Relaxed surfaces of CrTiTaO6 (P42nm)

Miller indices refer to the conventional cell with roughly a = 4.6 Å, c = 9.0 Å. A slab's termination, or an adsorbate's site, needn't be the most stable one. Unless it was free, the lattice is the bulk crystal's, which may come from another functional.

A (110) slab with H2O added as an adsorbate (12 Cr, 2 H, 73 O, 12 Ta and 12 Ti atoms), relaxed in r2SCAN+U with the first 36 atoms held:
111
Lattice="9.0053 0 0 0 13.0971 0 0 0 24.0479" pbc="T T F"
O 8.98 -0.001 6.212
O 8.98 6.548 6.21
O 2.99 0 6.284
O 6.006 0.002 6.277
O 2.99 6.549 6.285
O 6.006 6.551 6.276
Ti 7.429 -0.001 7.284
O 7.465 2.048 7.332
O 7.462 4.501 7.333
Ti 7.427 6.548 7.285
O 7.465 8.597 7.333
O 7.462 11.049 7.333
Ta 1.472 0.002 7.357
O 4.49 2.044 7.353
O 1.527 2.064 7.37
O 1.527 4.487 7.373
O 4.492 4.505 7.354
Ta 1.47 6.551 7.356
O 1.527 8.613 7.371
O 4.49 8.592 7.353
O 1.527 11.035 7.372
O 4.492 11.053 7.354
Cr 4.49 0 7.463
Cr 4.49 6.548 7.463
Ti 2.967 3.277 7.632
Cr 9.002 3.275 7.556
Ti 2.967 9.825 7.633
Cr 9.002 9.824 7.556
Ta 5.997 3.271 7.657
Ta 5.996 9.821 7.657
O 0.042 0 8.8
O 2.965 0 8.842
O 6.043 0.002 8.807
O 0.042 6.549 8.8
O 2.967 6.549 8.843
O 6.045 6.549 8.807
O 2.999 3.261 9.469
O 6.01 3.261 9.506
O 8.998 3.257 9.478
O 3.013 9.811 9.478
O 6 9.813 9.512
O 9.002 9.811 9.479
Ta 6.03 0.007 10.769
O 1.522 1.312 10.798
O 4.515 1.293 10.789
O 7.496 1.34 10.803
Ta 1.469 3.252 10.794
Cr 4.49 3.273 10.752
Ti 7.56 3.296 10.798
O 1.517 5.212 10.761
O 4.509 5.243 10.751
O 7.5 5.193 10.761
Cr 0.016 6.538 10.776
Ti 2.974 6.52 10.768
Ta 6.002 6.554 10.775
O 1.518 7.869 10.786
O 4.514 7.85 10.793
O 7.496 7.898 10.787
Ta 1.489 9.809 10.777
Cr 4.494 9.822 10.78
Ti 7.552 9.815 10.774
O 7.498 11.731 10.757
O 1.524 11.756 10.76
O 4.51 11.788 10.758
Cr 0.019 13.078 10.775
Ti 2.999 13.075 10.757
O 3.02 3.293 12.049
O 5.989 3.304 12.017
O 6.005 9.836 12.045
O 8.998 3.293 12.075
O 3.009 9.825 12.082
O 9.001 9.823 12.074
O 2.965 6.509 12.711
O 6.047 6.505 12.742
O 0.044 13.009 12.75
O 2.969 13.045 12.718
O 6.033 13.023 12.748
O 0.046 6.513 12.753
Ti 2.975 3.242 13.889
Ta 5.996 3.28 13.872
Ti 2.967 9.777 13.925
Ta 6.002 9.823 13.898
Cr 9.004 9.787 13.997
O 1.568 2.005 14.059
O 7.416 1.991 14.079
Cr 9.001 3.203 14.11
Cr 4.489 6.527 14.085
Cr 4.489 13.074 14.093
O 4.495 2.022 14.176
O 4.481 4.489 14.2
O 7.458 4.468 14.247
Ta 1.474 6.492 14.194
O 1.527 8.573 14.16
O 4.502 8.573 14.179
O 7.453 8.573 14.202
O 1.522 10.999 14.237
O 4.487 11.028 14.231
Ta 1.494 13.053 14.162
Ti 7.415 13.079 14.24
O 1.541 4.436 14.252
Ti 7.429 6.516 14.27
O 7.485 11.028 14.269
O 8.99 0.155 15.343
O 2.992 6.549 15.27
O 6.005 6.536 15.275
O 8.983 6.527 15.343
O 2.983 13.089 15.278
O 6.018 13.084 15.279
H 8.953 1.75 16.088
O 8.901 2.749 16.097
H 0.587 3.087 16.679

A (110) slab with H2O added as an adsorbate (12 Cr, 2 H, 73 O, 12 Ta and 12 Ti atoms), relaxed in r2SCAN+U with the first 36 atoms held:
111
Lattice="9.0053 0 0 0 13.0971 0 0 0 24.0479" pbc="T T F"
O 8.98 -0.001 6.212
O 8.98 6.548 6.21
O 2.99 0 6.284
O 6.006 0.002 6.277
O 2.99 6.549 6.285
O 6.006 6.551 6.276
Ti 7.429 -0.001 7.284
O 7.465 2.048 7.332
O 7.462 4.501 7.333
Ti 7.427 6.548 7.285
O 7.465 8.597 7.333
O 7.462 11.049 7.333
Ta 1.472 0.002 7.357
O 4.49 2.044 7.353
O 1.527 2.064 7.37
O 1.527 4.487 7.373
O 4.492 4.505 7.354
Ta 1.47 6.551 7.356
O 1.527 8.613 7.371
O 4.49 8.592 7.353
O 1.527 11.035 7.372
O 4.492 11.053 7.354
Cr 4.49 0 7.463
Cr 4.49 6.548 7.463
Ti 2.967 3.277 7.632
Cr 9.002 3.275 7.556
Ti 2.967 9.825 7.633
Cr 9.002 9.824 7.556
Ta 5.997 3.271 7.657
Ta 5.996 9.821 7.657
O 0.042 0 8.8
O 2.965 0 8.842
O 6.043 0.002 8.807
O 0.042 6.549 8.8
O 2.967 6.549 8.843
O 6.045 6.549 8.807
O 0.001 3.258 9.479
O 3.009 3.259 9.476
O 6 3.263 9.51
O 3.019 9.829 9.468
O 6.006 9.823 9.519
O 8.968 9.828 9.453
Ta 1.412 9.817 10.675
Cr 0.01 13.093 10.738
Ti 2.984 13.086 10.73
O 1.519 1.318 10.79
O 4.499 1.3 10.782
O 7.497 1.351 10.772
Ta 1.49 3.275 10.781
Cr 4.493 3.27 10.776
Ti 7.552 3.288 10.771
O 1.516 5.207 10.757
O 4.511 5.236 10.755
O 7.506 5.18 10.754
Cr 0.018 6.543 10.767
Ti 2.989 6.55 10.762
Ta 6.011 6.553 10.771
O 4.511 7.839 10.79
O 1.521 7.872 10.771
O 7.502 7.883 10.806
Cr 4.505 9.825 10.814
O 1.521 11.787 10.766
O 4.504 11.811 10.793
O 7.488 11.764 10.801
Ta 6.022 13.093 10.767
Ti 7.402 9.804 10.975
O 6.006 3.271 12.04
O 2.976 9.85 12.017
O 3.012 3.28 12.083
O 9.002 3.269 12.08
O 0.017 9.849 12.056
O 5.982 9.815 12.111
O 0.051 6.5 12.742
O 2.961 6.49 12.701
O 6.05 6.464 12.732
O 2.958 0.013 12.763
O 8.993 0.002 12.765
O 6.041 0.051 12.772
Ti 3.007 9.834 13.818
Ta 6.011 3.238 13.891
Ti 2.973 3.31 13.925
Cr 0.024 9.833 13.949
Cr 0.007 3.264 14.006
O 4.442 8.566 14.042
O 7.542 8.578 14.046
Cr 4.496 6.538 14.054
O 1.541 8.616 14.135
O 4.494 11.065 14.147
Ti 7.626 13.048 14.054
Cr 4.507 13.085 14.07
O 4.497 2.03 14.215
O 7.482 2.01 14.193
O 1.549 2.051 14.202
O 1.529 4.48 14.204
O 4.515 4.489 14.223
Ta 1.487 6.583 14.179
Ti 7.453 6.555 14.222
O 1.543 11.06 14.175
O 7.484 11.07 14.15
Ta 1.599 13.083 14.239
O 7.46 4.478 14.262
Ta 6.005 9.752 14.316
O 6.022 6.668 15.248
O 6.021 0.001 15.322
O 3.004 6.555 15.256
O 8.983 6.562 15.319
O 8.99 13.091 15.293
O 3.045 13.083 15.358
O 5.977 9.608 16.196
H 5.932 12.653 16.169
H 5.927 8.756 16.647

A (110) slab with NH3 added as an adsorbate (12 Cr, 3 H, 1 N, 72 O, 12 Ta and 12 Ti atoms), relaxed in r2SCAN+U with the first 36 atoms held:
112
Lattice="9.0053 0 0 0 13.0971 0 0 0 24.0479" pbc="T T F"
O 8.98 -0.001 6.212
O 8.98 6.548 6.21
O 2.99 0 6.284
O 6.006 0.002 6.277
O 2.99 6.549 6.285
O 6.006 6.551 6.276
Ti 7.429 -0.001 7.284
O 7.465 2.048 7.332
O 7.462 4.501 7.333
Ti 7.427 6.548 7.285
O 7.465 8.597 7.333
O 7.462 11.049 7.333
Ta 1.472 0.002 7.357
O 4.49 2.044 7.353
O 1.527 2.064 7.37
O 1.527 4.487 7.373
O 4.492 4.505 7.354
Ta 1.47 6.551 7.356
O 1.527 8.613 7.371
O 4.49 8.592 7.353
O 1.527 11.035 7.372
O 4.492 11.053 7.354
Cr 4.49 0 7.463
Cr 4.49 6.548 7.463
Ti 2.967 3.277 7.632
Cr 9.002 3.275 7.556
Ti 2.967 9.825 7.633
Cr 9.002 9.824 7.556
Ta 5.997 3.271 7.657
Ta 5.996 9.821 7.657
O 0.042 0 8.8
O 2.965 0 8.842
O 6.043 0.002 8.807
O 0.042 6.549 8.8
O 2.967 6.549 8.843
O 6.045 6.549 8.807
O 3.023 3.269 9.469
O 6.004 3.268 9.514
O 8.962 3.268 9.467
O 3.01 9.818 9.477
O 6 9.819 9.511
O 9.002 9.817 9.48
Ta 1.446 3.27 10.699
Ti 2.993 -0.001 10.763
O 1.521 1.323 10.772
O 4.513 1.293 10.792
O 7.496 1.344 10.799
Cr 4.502 3.271 10.795
O 1.516 5.221 10.754
O 4.513 5.247 10.777
O 7.497 5.198 10.787
Cr 0.014 6.546 10.773
Ti 2.977 6.542 10.769
Ta 6.005 6.546 10.775
O 1.517 7.877 10.78
O 4.511 7.853 10.777
O 7.498 7.904 10.776
Ta 1.488 9.824 10.779
Cr 4.492 9.823 10.776
Ti 7.551 9.813 10.773
O 7.5 11.736 10.763
O 1.518 11.764 10.766
O 4.51 11.79 10.763
Cr 0.017 13.091 10.771
Ta 6.024 13.092 10.77
Ti 7.48 3.28 10.866
O 2.986 3.291 12.028
O 6.002 9.827 12.042
O 0.01 3.282 12.051
O 5.992 3.277 12.085
O 3.011 9.827 12.081
O 8.999 9.825 12.078
O 2.965 6.548 12.713
O 6.046 6.562 12.746
O 6.041 13.036 12.745
O 2.958 13.053 12.715
O 0.042 6.55 12.752
O 0.04 13.063 12.753
Ti 2.974 3.272 13.841
Ti 2.966 9.817 13.924
Ta 5.996 9.818 13.894
Cr 0.019 3.269 13.951
Ta 6.005 3.257 14.045
Cr 0 9.819 14.002
O 4.443 2.019 14.084
O 7.514 2.022 14.108
O 1.531 2.053 14.148
Cr 4.489 6.54 14.084
Cr 4.49 13.091 14.07
Ta 1.488 0.003 14.187
O 1.528 4.484 14.178
O 4.474 4.498 14.181
O 7.488 4.494 14.205
Ta 1.476 6.533 14.19
O 1.53 8.607 14.183
O 4.496 8.587 14.203
O 7.463 8.593 14.228
O 1.53 11.029 14.211
O 4.499 11.047 14.231
Ti 7.45 13.09 14.23
Ti 7.432 6.543 14.256
O 7.46 11.046 14.25
O 2.997 0.02 15.278
O 8.977 0.015 15.329
O 6.019 0.097 15.278
O 2.991 6.544 15.274
O 6.011 6.514 15.277
O 8.98 6.546 15.339
H 5.92 1.807 16.305
N 5.937 2.838 16.278
H 5.11 3.19 16.748
H 6.74 3.164 16.805

A (110) slab with NH3 added as an adsorbate (12 Cr, 3 H, 1 N, 72 O, 12 Ta and 12 Ti atoms), relaxed in r2SCAN+U with the first 36 atoms held:
112
Lattice="9.0053 0 0 0 13.0971 0 0 0 24.0479" pbc="T T F"
O 8.98 -0.001 6.212
O 8.98 6.548 6.21
O 2.99 0 6.284
O 6.006 0.002 6.277
O 2.99 6.549 6.285
O 6.006 6.551 6.276
Ti 7.429 -0.001 7.284
O 7.465 2.048 7.332
O 7.462 4.501 7.333
Ti 7.427 6.548 7.285
O 7.465 8.597 7.333
O 7.462 11.049 7.333
Ta 1.472 0.002 7.357
O 4.49 2.044 7.353
O 1.527 2.064 7.37
O 1.527 4.487 7.373
O 4.492 4.505 7.354
Ta 1.47 6.551 7.356
O 1.527 8.613 7.371
O 4.49 8.592 7.353
O 1.527 11.035 7.372
O 4.492 11.053 7.354
Cr 4.49 0 7.463
Cr 4.49 6.548 7.463
Ti 2.967 3.277 7.632
Cr 9.002 3.275 7.556
Ti 2.967 9.825 7.633
Cr 9.002 9.824 7.556
Ta 5.997 3.271 7.657
Ta 5.996 9.821 7.657
O 0.042 0 8.8
O 2.965 0 8.842
O 6.043 0.002 8.807
O 0.042 6.549 8.8
O 2.967 6.549 8.843
O 6.045 6.549 8.807
O 2.998 3.271 9.469
O 6.009 3.268 9.505
O 9.002 3.269 9.476
O 3.012 9.82 9.478
O 6.001 9.818 9.512
O 9.002 9.819 9.479
Cr 4.49 3.273 10.748
Ta 6.024 0.005 10.772
O 1.522 1.322 10.788
O 4.512 1.298 10.777
O 7.499 1.347 10.786
Ta 1.467 3.266 10.799
Ti 7.566 3.284 10.79
O 1.519 5.221 10.774
O 4.512 5.246 10.764
O 7.497 5.198 10.771
Cr 0.016 6.547 10.776
Ti 2.98 6.536 10.766
Ta 6.009 6.55 10.774
O 1.519 7.876 10.78
O 4.514 7.852 10.783
O 7.498 7.903 10.779
Ta 1.489 9.82 10.776
Cr 4.494 9.823 10.778
Ti 7.552 9.819 10.773
O 7.497 11.738 10.77
O 1.52 11.764 10.77
O 4.513 11.792 10.77
Cr 0.019 13.091 10.776
Ti 2.994 13.091 10.764
O 5.995 3.283 12.012
O 6.005 9.828 12.043
O 3.022 3.282 12.052
O 8.993 3.282 12.071
O 3.01 9.827 12.08
O 9 9.825 12.073
O 2.968 6.537 12.715
O 6.045 6.537 12.748
O 2.968 13.075 12.717
O 6.039 13.074 12.749
O 0.041 6.545 12.755
O 0.042 13.064 12.755
Ti 2.976 3.273 13.889
Ta 5.992 3.268 13.863
Ti 2.967 9.819 13.922
Ta 6.002 9.816 13.895
Cr -0.001 9.813 13.995
O 1.566 2.044 14.142
Cr 0.001 3.258 14.145
Cr 4.49 6.544 14.091
Cr 4.493 13.087 14.093
O 4.492 2.036 14.19
O 7.429 2.027 14.185
O 1.558 4.48 14.197
O 4.49 4.502 14.202
O 7.433 4.494 14.244
Ta 1.479 6.535 14.187
O 1.527 8.601 14.18
O 4.496 8.588 14.195
O 7.465 8.588 14.221
O 1.524 11.024 14.209
O 4.496 11.044 14.213
O 7.473 11.042 14.244
Ta 1.486 13.092 14.181
Ti 7.425 6.534 14.267
Ti 7.425 13.091 14.256
O 8.988 0.075 15.346
O 8.984 6.507 15.343
O 2.989 6.558 15.278
O 6.008 6.557 15.285
O 2.99 13.085 15.28
O 6.015 13.09 15.284
N 0.014 3.09 16.206
H 8.962 2.092 16.415
H 0.856 3.47 16.624
H 8.233 3.572 16.63

A (110) slab with NH3 added as an adsorbate (12 Cr, 3 H, 1 N, 72 O, 12 Ta and 12 Ti atoms), relaxed in r2SCAN+U with the first 36 atoms held:
112
Lattice="9.0053 0 0 0 13.0971 0 0 0 24.0479" pbc="T T F"
O 8.98 -0.001 6.212
O 8.98 6.548 6.21
O 2.99 0 6.284
O 6.006 0.002 6.277
O 2.99 6.549 6.285
O 6.006 6.551 6.276
Ti 7.429 -0.001 7.284
O 7.465 2.048 7.332
O 7.462 4.501 7.333
Ti 7.427 6.548 7.285
O 7.465 8.597 7.333
O 7.462 11.049 7.333
Ta 1.472 0.002 7.357
O 4.49 2.044 7.353
O 1.527 2.064 7.37
O 1.527 4.487 7.373
O 4.492 4.505 7.354
Ta 1.47 6.551 7.356
O 1.527 8.613 7.371
O 4.49 8.592 7.353
O 1.527 11.035 7.372
O 4.492 11.053 7.354
Cr 4.49 0 7.463
Cr 4.49 6.548 7.463
Ti 2.967 3.277 7.632
Cr 9.002 3.275 7.556
Ti 2.967 9.825 7.633
Cr 9.002 9.824 7.556
Ta 5.997 3.271 7.657
Ta 5.996 9.821 7.657
O 0.042 0 8.8
O 2.965 0 8.842
O 6.043 0.002 8.807
O 0.042 6.549 8.8
O 2.967 6.549 8.843
O 6.045 6.549 8.807
O 0.026 3.27 9.475
O 3.006 3.269 9.479
O 5.999 3.269 9.505
O 3.011 9.819 9.477
O 6.001 9.819 9.511
O 8.999 9.818 9.48
Ti 7.597 3.287 10.709
Ta 6.027 0.006 10.771
O 1.517 1.32 10.795
O 4.514 1.296 10.788
O 7.497 1.346 10.775
Cr 4.492 3.273 10.782
O 1.516 5.22 10.782
O 4.51 5.248 10.77
O 7.501 5.202 10.754
Cr 0.018 6.544 10.771
Ti 2.98 6.539 10.768
Ta 6.01 6.547 10.774
O 1.518 7.877 10.779
O 4.515 7.853 10.781
O 7.496 7.905 10.782
Ta 1.486 9.82 10.774
Cr 4.493 9.824 10.776
Ti 7.549 9.819 10.777
O 7.499 11.737 10.765
O 1.519 11.763 10.765
O 4.512 11.792 10.765
Cr 0.019 13.092 10.765
Ti 2.995 13.088 10.764
Ta 1.555 3.265 10.856
O 6.023 3.296 11.994
O 6.001 9.834 12.046
O 3.03 3.277 12.109
O 8.985 3.282 12.053
O 3.01 9.825 12.079
O 9.002 9.826 12.078
O 6.047 6.536 12.747
O 2.968 6.55 12.716
O 0.04 13.063 12.746
O 2.965 13.052 12.715
O 6.044 13.051 12.749
O 0.043 6.545 12.751
Ta 5.992 3.283 13.833
Ti 2.973 9.807 13.918
Ta 6 9.83 13.898
Cr 8.98 3.268 13.958
Cr 9.003 9.816 14.001
O 1.484 2.04 14.094
O 4.543 2.015 14.114
Ti 2.95 3.253 14.098
Cr 4.492 6.539 14.089
Cr 4.492 13.092 14.077
O 7.456 2.044 14.191
O 1.507 4.476 14.181
O 4.508 4.498 14.207
O 7.469 4.499 14.22
Ta 1.473 6.541 14.183
O 1.528 8.604 14.186
O 4.498 8.587 14.2
O 7.459 8.595 14.221
O 1.537 11.026 14.214
O 4.482 11.046 14.23
O 7.47 11.046 14.243
Ta 1.465 13.078 14.162
Ti 7.422 0.005 14.265
Ti 7.428 6.537 14.268
O 6.004 0.005 15.285
O 8.986 0.014 15.332
O 2.981 0.093 15.283
O 2.987 6.524 15.275
O 6.008 6.541 15.284
O 8.984 6.545 15.34
H 3.088 1.842 16.286
N 3.025 2.869 16.253
H 3.83 3.274 16.718
H 2.202 3.168 16.765

A (110) slab with NH3 added as an adsorbate (12 Cr, 3 H, 1 N, 72 O, 12 Ta and 12 Ti atoms), relaxed in r2SCAN+U with the first 36 atoms held:
112
Lattice="9.0053 0 0 0 13.0971 0 0 0 24.0479" pbc="T T F"
O 8.98 -0.001 6.212
O 8.98 6.548 6.21
O 2.99 0 6.284
O 6.006 0.002 6.277
O 2.99 6.549 6.285
O 6.006 6.551 6.276
Ti 7.429 -0.001 7.284
O 7.465 2.048 7.332
O 7.462 4.501 7.333
Ti 7.427 6.548 7.285
O 7.465 8.597 7.333
O 7.462 11.049 7.333
Ta 1.472 0.002 7.357
O 4.49 2.044 7.353
O 1.527 2.064 7.37
O 1.527 4.487 7.373
O 4.492 4.505 7.354
Ta 1.47 6.551 7.356
O 1.527 8.613 7.371
O 4.49 8.592 7.353
O 1.527 11.035 7.372
O 4.492 11.053 7.354
Cr 4.49 0 7.463
Cr 4.49 6.548 7.463
Ti 2.967 3.277 7.632
Cr 9.002 3.275 7.556
Ti 2.967 9.825 7.633
Cr 9.002 9.824 7.556
Ta 5.997 3.271 7.657
Ta 5.996 9.821 7.657
O 0.042 0 8.8
O 2.965 0 8.842
O 6.043 0.002 8.807
O 0.042 6.549 8.8
O 2.967 6.549 8.843
O 6.045 6.549 8.807
O 3.016 3.265 9.468
O 6.005 3.268 9.518
O 8.969 3.264 9.452
O 0.001 9.834 9.479
O 3.01 9.83 9.476
O 6.001 9.828 9.51
Cr 0.013 -0.001 10.737
Ti 2.985 0.013 10.732
Ta 1.408 3.281 10.675
O 1.521 1.31 10.774
O 4.504 1.284 10.794
O 7.492 1.328 10.806
Cr 4.505 3.27 10.812
O 1.521 5.224 10.766
O 7.5 5.209 10.801
O 4.509 5.255 10.785
Cr 0.016 6.548 10.769
Ti 2.989 6.548 10.764
Ta 6.012 6.534 10.771
O 1.514 7.887 10.767
O 4.512 7.857 10.765
O 7.504 7.912 10.761
Ta 1.49 9.821 10.78
Cr 4.493 9.823 10.776
Ti 7.552 9.803 10.771
O 7.497 11.743 10.767
O 1.522 11.776 10.784
O 4.499 11.794 10.775
Ta 6.022 13.094 10.765
Ti 7.396 3.281 10.98
O 2.977 3.254 12.017
O 6.006 9.828 12.041
O 0.013 3.268 12.06
O 5.98 3.28 12.11
O 3.013 9.821 12.082
O 9.002 9.83 12.079
O 0.04 6.572 12.749
O 2.958 6.59 12.704
O 6.055 6.604 12.736
O 6.036 13.034 12.767
O 0.002 13.074 12.757
O 2.966 13.076 12.764
Ti 3.003 3.288 13.814
Ti 2.975 9.789 13.923
Ta 6.013 9.858 13.892
Ti 7.631 0.049 14.037
Cr 0.024 3.249 13.953
Cr 0.009 9.837 14.004
Cr 4.512 0.007 14.077
O 7.501 2.01 14.087
O 4.444 4.525 14.064
Cr 4.495 6.558 14.057
Ta 1.603 0.014 14.237
O 1.548 2.036 14.164
O 4.484 2.03 14.169
O 1.536 4.478 14.154
O 7.526 4.49 14.182
Ta 1.483 6.518 14.184
Ti 7.447 6.554 14.236
O 1.529 8.616 14.193
O 4.512 8.608 14.211
O 1.553 11.046 14.209
O 4.502 11.067 14.224
O 7.481 11.088 14.195
Ta 5.996 3.313 14.347
O 7.467 8.622 14.254
O 6.02 6.493 15.248
O 6.038 0.006 15.326
O 8.994 0.015 15.285
O 3.002 6.548 15.258
O 8.986 6.548 15.332
O 3.045 0.02 15.363
H 6.004 0.613 16.072
N 5.934 3.261 16.314
H 5.125 2.999 16.859
H 6.556 3.82 16.885

A (110) slab (12 Cr, 72 O, 12 Ta and 12 Ti atoms), relaxed in r2SCAN+U with the first 36 atoms held:
108
Lattice="9.0053 0 0 0 13.0971 0 0 0 24.0479" pbc="T T F"
O 8.98 -0.001 6.212
O 8.98 6.548 6.21
O 2.99 0 6.284
O 6.006 0.002 6.277
O 2.99 6.549 6.285
O 6.006 6.551 6.276
Ti 7.429 -0.001 7.284
O 7.465 2.048 7.332
O 7.462 4.501 7.333
Ti 7.427 6.548 7.285
O 7.465 8.597 7.333
O 7.462 11.049 7.333
Ta 1.472 0.002 7.357
O 4.49 2.044 7.353
O 1.527 2.064 7.37
O 1.527 4.487 7.373
O 4.492 4.505 7.354
Ta 1.47 6.551 7.356
O 1.527 8.613 7.371
O 4.49 8.592 7.353
O 1.527 11.035 7.372
O 4.492 11.053 7.354
Cr 4.49 0 7.463
Cr 4.49 6.548 7.463
Ti 2.967 3.277 7.632
Cr 9.002 3.275 7.556
Ti 2.967 9.825 7.633
Cr 9.002 9.824 7.556
Ta 5.997 3.271 7.657
Ta 5.996 9.821 7.657
O 0.042 0 8.8
O 2.965 0 8.842
O 6.043 0.002 8.807
O 0.042 6.549 8.8
O 2.967 6.549 8.843
O 6.045 6.549 8.807
O 3.011 3.274 9.476
O 6.001 3.273 9.511
O 9 3.275 9.478
O 3.011 9.823 9.477
O 6.001 9.822 9.511
O 9.001 9.823 9.478
Cr 0.017 0 10.775
Ti 2.989 0.003 10.774
O 1.517 1.329 10.775
O 4.513 1.303 10.775
O 7.498 1.355 10.776
Ta 1.488 3.274 10.775
Cr 4.493 3.273 10.775
Ti 7.551 3.274 10.775
O 1.517 5.219 10.775
O 4.512 5.244 10.775
O 7.498 5.194 10.775
Cr 0.016 6.549 10.775
Ta 6.012 6.545 10.775
Ti 2.983 6.551 10.773
O 1.516 7.879 10.776
O 4.513 7.852 10.775
O 7.498 7.904 10.776
Ta 1.488 9.826 10.775
Cr 4.493 9.823 10.776
Ti 7.55 9.818 10.774
O 7.498 11.742 10.775
O 1.518 11.768 10.776
O 4.513 11.794 10.775
Ta 6.018 13.094 10.775
O 6.002 3.276 12.039
O 6.002 9.824 12.039
O 3.01 3.273 12.074
O 9 3.275 12.072
O 3.011 9.823 12.074
O 8.999 9.824 12.071
O 2.967 0 12.708
O 0.041 6.549 12.75
O 2.967 6.548 12.707
O 6.044 6.547 12.743
O 6.043 13.094 12.743
O 0.042 0 12.75
Ti 2.967 3.271 13.917
Ta 5.997 3.279 13.892
Ti 2.967 9.817 13.917
Ta 5.997 9.828 13.893
Cr 9.002 3.274 13.994
Cr 9.002 9.824 13.994
Cr 4.49 0.001 14.087
Cr 4.49 6.55 14.087
O 4.493 2.043 14.194
O 7.462 2.05 14.22
O 1.526 2.062 14.181
O 1.529 4.485 14.177
O 4.489 4.505 14.197
O 7.465 4.502 14.219
Ta 1.472 6.546 14.192
O 1.527 8.611 14.177
O 4.493 8.592 14.196
O 7.462 8.598 14.219
O 1.527 11.033 14.18
O 4.49 11.053 14.197
O 7.465 11.05 14.219
Ta 1.473 13.095 14.192
Ti 7.429 0.003 14.267
Ti 7.429 6.551 14.265
O 2.99 0.001 15.267
O 6.006 0 15.273
O 8.981 0 15.338
O 6.006 6.55 15.272
O 8.982 6.548 15.338
O 2.989 6.551 15.266
